Relaxed structures from a DFT study of CH2CHCHCO adsorbed on Rh(111)

They can include metastable forms and reference structures, such as a clean host or a free molecule. Learned potentials proposed many of the starting structures, and made any amorphous part.

A slab (C4H4ORh64), relaxed in rev-vdW-DF2 with the first 32 atoms held:
73
Lattice="10.7803 0 0 -5.3901 9.336 0 0 0 22.5" pbc="T T F"
Rh 0 1.556 6
Rh 2.695 1.556 6
Rh 5.39 1.556 6
Rh 8.085 1.556 6
Rh -1.347 3.89 6
Rh 1.347 3.89 6
Rh 4.043 3.89 6
Rh 6.738 3.89 6
Rh -2.695 6.224 6
Rh 0 6.224 6
Rh 2.695 6.224 6
Rh 5.39 6.224 6
Rh -4.043 8.558 6
Rh -1.348 8.558 6
Rh 1.348 8.558 6
Rh 4.043 8.558 6
Rh 1.347 0.778 8.2
Rh 4.043 0.778 8.2
Rh 6.738 0.778 8.2
Rh 9.433 0.778 8.2
Rh 0 3.112 8.2
Rh 2.695 3.112 8.2
Rh 5.39 3.112 8.2
Rh 8.085 3.112 8.2
Rh -1.347 5.446 8.2
Rh 1.347 5.446 8.2
Rh 4.043 5.446 8.2
Rh 6.738 5.446 8.2
Rh -2.695 7.78 8.2
Rh 0 7.78 8.2
Rh 2.695 7.78 8.2
Rh 5.39 7.78 8.2
Rh 0.003 0.003 10.361
Rh 8.077 0 10.359
Rh 1.34 2.338 10.362
Rh 4.035 2.334 10.36
Rh 6.737 2.34 10.359
Rh -1.353 2.357 10.384
Rh -2.689 4.673 10.379
Rh -0.02 4.675 10.381
Rh 2.679 4.67 10.366
Rh 5.394 4.669 10.363
Rh -4.031 6.994 10.38
Rh -1.35 6.994 10.367
Rh 1.336 7.002 10.362
Rh 4.04 7.001 10.364
Rh -2.684 9.324 10.387
Rh -0.015 9.33 10.374
Rh -0.005 1.53 12.519
Rh 8.071 1.535 12.516
Rh 2.682 1.578 12.525
Rh 5.389 1.575 12.52
Rh 1.357 3.897 12.529
Rh 4.031 3.896 12.523
Rh 6.702 3.876 12.524
Rh 2.678 6.227 12.532
Rh 5.367 6.225 12.528
Rh -4.074 8.567 12.526
Rh 1.366 8.567 12.521
Rh 4.033 8.552 12.525
Rh -2.734 6.215 12.62
Rh 0 6.239 12.633
Rh -1.343 8.618 12.582
Rh -1.344 3.831 12.711
C -1.22 6.742 14.186
O -1.196 7.972 14.568
C -1.979 4.366 14.739
C -2.197 5.807 14.695
C -0.708 3.728 14.766
H 0.189 4.327 14.954
H -0.657 2.697 15.126
H 7.933 3.782 15.066
H -2.967 6.223 15.358

A slab (C4H4ORh64), relaxed in rev-vdW-DF2 with the first 32 atoms held:
73
Lattice="10.7803 0 0 -5.3901 9.336 0 0 0 22.5" pbc="T T F"
Rh 0 1.556 6
Rh 2.695 1.556 6
Rh 5.39 1.556 6
Rh 8.085 1.556 6
Rh -1.347 3.89 6
Rh 1.347 3.89 6
Rh 4.043 3.89 6
Rh 6.738 3.89 6
Rh -2.695 6.224 6
Rh 0 6.224 6
Rh 2.695 6.224 6
Rh 5.39 6.224 6
Rh -4.043 8.558 6
Rh -1.348 8.558 6
Rh 1.348 8.558 6
Rh 4.043 8.558 6
Rh 1.347 0.778 8.2
Rh 4.043 0.778 8.2
Rh 6.738 0.778 8.2
Rh 9.433 0.778 8.2
Rh 0 3.112 8.2
Rh 2.695 3.112 8.2
Rh 5.39 3.112 8.2
Rh 8.085 3.112 8.2
Rh -1.347 5.446 8.2
Rh 1.347 5.446 8.2
Rh 4.043 5.446 8.2
Rh 6.738 5.446 8.2
Rh -2.695 7.78 8.2
Rh 0 7.78 8.2
Rh 2.695 7.78 8.2
Rh 5.39 7.78 8.2
Rh -0.001 0.012 10.362
Rh 2.69 0.024 10.385
Rh 5.381 0.026 10.386
Rh 8.078 0.004 10.36
Rh -1.348 2.341 10.361
Rh 1.351 2.347 10.379
Rh 4.03 2.346 10.366
Rh 6.721 2.333 10.371
Rh 0.012 4.662 10.383
Rh 2.686 4.655 10.382
Rh 5.381 4.667 10.364
Rh 8.078 4.672 10.358
Rh -1.35 7.01 10.361
Rh 1.341 7.003 10.363
Rh 4.031 6.997 10.365
Rh 6.729 7.01 10.362
Rh -0.039 1.551 12.52
Rh 8.097 1.559 12.521
Rh -1.39 3.908 12.521
Rh 6.744 3.91 12.517
Rh -2.715 6.237 12.526
Rh 2.699 6.24 12.524
Rh 5.375 6.223 12.53
Rh -0.036 6.252 12.521
Rh -1.36 8.548 12.522
Rh -4.058 8.554 12.526
Rh 1.35 8.55 12.525
Rh 4.036 8.559 12.526
Rh 2.655 1.547 12.621
Rh 5.44 1.542 12.591
Rh 4.048 3.898 12.629
Rh 1.284 3.939 12.705
C 3.868 2.599 14.186
O 4.944 2.006 14.57
C 2.567 2.225 14.693
C 1.431 3.138 14.739
C 1.51 4.558 14.759
H 2.476 5.039 14.941
H 0.491 2.678 15.068
H 0.641 5.116 15.117
H 2.537 1.349 15.355

A slab (C4H4ORh64), relaxed in rev-vdW-DF2 with the first 32 atoms held:
73
Lattice="10.7803 0 0 -5.3901 9.336 0 0 0 22.5" pbc="T T F"
Rh 0 1.556 6
Rh 2.695 1.556 6
Rh 5.39 1.556 6
Rh 8.085 1.556 6
Rh -1.347 3.89 6
Rh 1.347 3.89 6
Rh 4.043 3.89 6
Rh 6.738 3.89 6
Rh -2.695 6.224 6
Rh 0 6.224 6
Rh 2.695 6.224 6
Rh 5.39 6.224 6
Rh -4.043 8.558 6
Rh -1.348 8.558 6
Rh 1.348 8.558 6
Rh 4.043 8.558 6
Rh 1.347 0.778 8.2
Rh 4.043 0.778 8.2
Rh 6.738 0.778 8.2
Rh 9.433 0.778 8.2
Rh 0 3.112 8.2
Rh 2.695 3.112 8.2
Rh 5.39 3.112 8.2
Rh 8.085 3.112 8.2
Rh -1.347 5.446 8.2
Rh 1.347 5.446 8.2
Rh 4.043 5.446 8.2
Rh 6.738 5.446 8.2
Rh -2.695 7.78 8.2
Rh 0 7.78 8.2
Rh 2.695 7.78 8.2
Rh 5.39 7.78 8.2
Rh 2.694 0.006 10.363
Rh 5.387 0.007 10.356
Rh 8.079 0.005 10.364
Rh 10.775 0.002 10.358
Rh 1.36 2.33 10.381
Rh 4.041 2.34 10.365
Rh 6.709 2.329 10.395
Rh 9.42 2.338 10.364
Rh 0 4.666 10.366
Rh 2.707 4.66 10.384
Rh 5.389 4.663 10.369
Rh 8.074 4.67 10.359
Rh -1.354 7.013 10.372
Rh 1.352 7.003 10.36
Rh 4.054 6.99 10.388
Rh 6.724 6.998 10.375
Rh -0.021 1.561 12.526
Rh 8.087 1.562 12.538
Rh -1.363 3.894 12.534
Rh 1.32 3.903 12.53
Rh -2.675 6.236 12.517
Rh -0.004 6.223 12.525
Rh 2.663 6.238 12.527
Rh -1.349 8.527 12.534
Rh -4.064 8.566 12.515
Rh 1.35 8.556 12.518
Rh 4.024 8.585 12.525
Rh 5.383 1.547 12.611
Rh 2.642 1.554 12.573
Rh 4.017 3.897 12.618
Rh 6.757 3.903 12.644
Rh 5.392 6.283 12.588
C 5.557 4.435 14.198
C 4.022 1.01 14.419
H 2.959 1.353 14.575
C 5.035 2.011 14.63
O 5.548 5.659 14.587
C 4.629 3.433 14.654
H 4.172 0.004 14.839
H 5.956 1.73 15.156
H 3.852 3.75 15.366

A slab (C4H4ORh64), relaxed in rev-vdW-DF2 with the first 32 atoms held:
73
Lattice="10.7803 0 0 -5.3901 9.336 0 0 0 22.5" pbc="T T F"
Rh 0 1.556 6
Rh 2.695 1.556 6
Rh 5.39 1.556 6
Rh 8.085 1.556 6
Rh -1.347 3.89 6
Rh 1.347 3.89 6
Rh 4.043 3.89 6
Rh 6.738 3.89 6
Rh -2.695 6.224 6
Rh 0 6.224 6
Rh 2.695 6.224 6
Rh 5.39 6.224 6
Rh -4.043 8.558 6
Rh -1.348 8.558 6
Rh 1.348 8.558 6
Rh 4.043 8.558 6
Rh 1.347 0.778 8.2
Rh 4.043 0.778 8.2
Rh 6.738 0.778 8.2
Rh 9.433 0.778 8.2
Rh 0 3.112 8.2
Rh 2.695 3.112 8.2
Rh 5.39 3.112 8.2
Rh 8.085 3.112 8.2
Rh -1.347 5.446 8.2
Rh 1.347 5.446 8.2
Rh 4.043 5.446 8.2
Rh 6.738 5.446 8.2
Rh -2.695 7.78 8.2
Rh 0 7.78 8.2
Rh 2.695 7.78 8.2
Rh 5.39 7.78 8.2
Rh -1.343 7.01 10.34
Rh 6.739 6.994 10.349
Rh 5.381 0.006 10.361
Rh 8.087 0.014 10.364
Rh 1.334 2.334 10.363
Rh 4.035 2.332 10.362
Rh 9.424 2.347 10.377
Rh 6.734 2.365 10.402
Rh -0.022 4.665 10.375
Rh 2.687 4.668 10.366
Rh 5.395 4.672 10.373
Rh 8.081 4.665 10.373
Rh 1.341 7.002 10.362
Rh 4.045 7.002 10.355
Rh -5.383 9.331 10.396
Rh -2.722 9.324 10.392
Rh 5.369 1.547 12.53
Rh 8.072 1.532 12.524
Rh -0.013 1.566 12.539
Rh 2.68 1.558 12.528
Rh 1.333 3.892 12.528
Rh 3.996 3.867 12.526
Rh -2.678 6.247 12.54
Rh -0.01 6.234 12.517
Rh 2.681 6.222 12.525
Rh -1.335 8.568 12.523
Rh 1.336 8.553 12.527
Rh 4.01 8.561 12.524
Rh -1.361 3.891 12.646
Rh 5.343 6.2 12.55
Rh -4.061 8.574 12.641
Rh 6.707 3.863 12.729
C 6.882 6.387 14.108
O -4.138 7.548 14.595
C -1.874 4.082 14.685
C 6.523 5.069 14.658
C 7.444 3.973 14.768
H -1.468 5.057 14.992
H -1.35 3.249 15.172
H 5.581 5.007 15.215
H 7.047 3.09 15.281

A slab (C4H4ORh64), relaxed in rev-vdW-DF2 with the first 32 atoms held:
73
Lattice="10.7803 0 0 -5.3901 9.336 0 0 0 22.5" pbc="T T F"
Rh 0 1.556 6
Rh 2.695 1.556 6
Rh 5.39 1.556 6
Rh 8.085 1.556 6
Rh -1.347 3.89 6
Rh 1.347 3.89 6
Rh 4.043 3.89 6
Rh 6.738 3.89 6
Rh -2.695 6.224 6
Rh 0 6.224 6
Rh 2.695 6.224 6
Rh 5.39 6.224 6
Rh -4.043 8.558 6
Rh -1.348 8.558 6
Rh 1.348 8.558 6
Rh 4.043 8.558 6
Rh 1.347 0.778 8.2
Rh 4.043 0.778 8.2
Rh 6.738 0.778 8.2
Rh 9.433 0.778 8.2
Rh 0 3.112 8.2
Rh 2.695 3.112 8.2
Rh 5.39 3.112 8.2
Rh 8.085 3.112 8.2
Rh -1.347 5.446 8.2
Rh 1.347 5.446 8.2
Rh 4.043 5.446 8.2
Rh 6.738 5.446 8.2
Rh -2.695 7.78 8.2
Rh 0 7.78 8.2
Rh 2.695 7.78 8.2
Rh 5.39 7.78 8.2
Rh 6.727 7.001 10.348
Rh 2.688 0.004 10.361
Rh 5.388 0.011 10.365
Rh 8.073 0.017 10.376
Rh 10.765 0.008 10.36
Rh 1.334 2.344 10.363
Rh 4.045 2.344 10.363
Rh 9.409 2.326 10.36
Rh 6.739 2.356 10.398
Rh -0.007 4.672 10.357
Rh 2.693 4.677 10.367
Rh 5.406 4.661 10.392
Rh 8.083 4.666 10.358
Rh -1.358 6.999 10.373
Rh 1.313 6.994 10.416
Rh 4.03 7.007 10.366
Rh 0.002 1.566 12.524
Rh 2.682 1.569 12.523
Rh 5.355 1.561 12.527
Rh -1.303 3.897 12.54
Rh 1.368 3.893 12.528
Rh 4.028 3.902 12.537
Rh 2.693 6.238 12.537
Rh -2.723 6.273 12.538
Rh 5.352 6.254 12.521
Rh -4.055 8.571 12.52
Rh -1.363 8.595 12.524
Rh 1.342 8.578 12.529
Rh 4.039 8.573 12.527
Rh 8.081 1.567 12.629
Rh 0.02 6.254 12.647
Rh 6.716 3.917 12.73
C -1.85 4.976 14.114
O -1.018 5.816 14.6
C 8.001 2.058 14.682
C 7.607 4.599 14.655
C 7.15 3.246 14.771
H 9.045 2.216 14.984
H 7.563 1.169 15.154
H 7.067 5.378 15.207
H 6.179 3.123 15.263
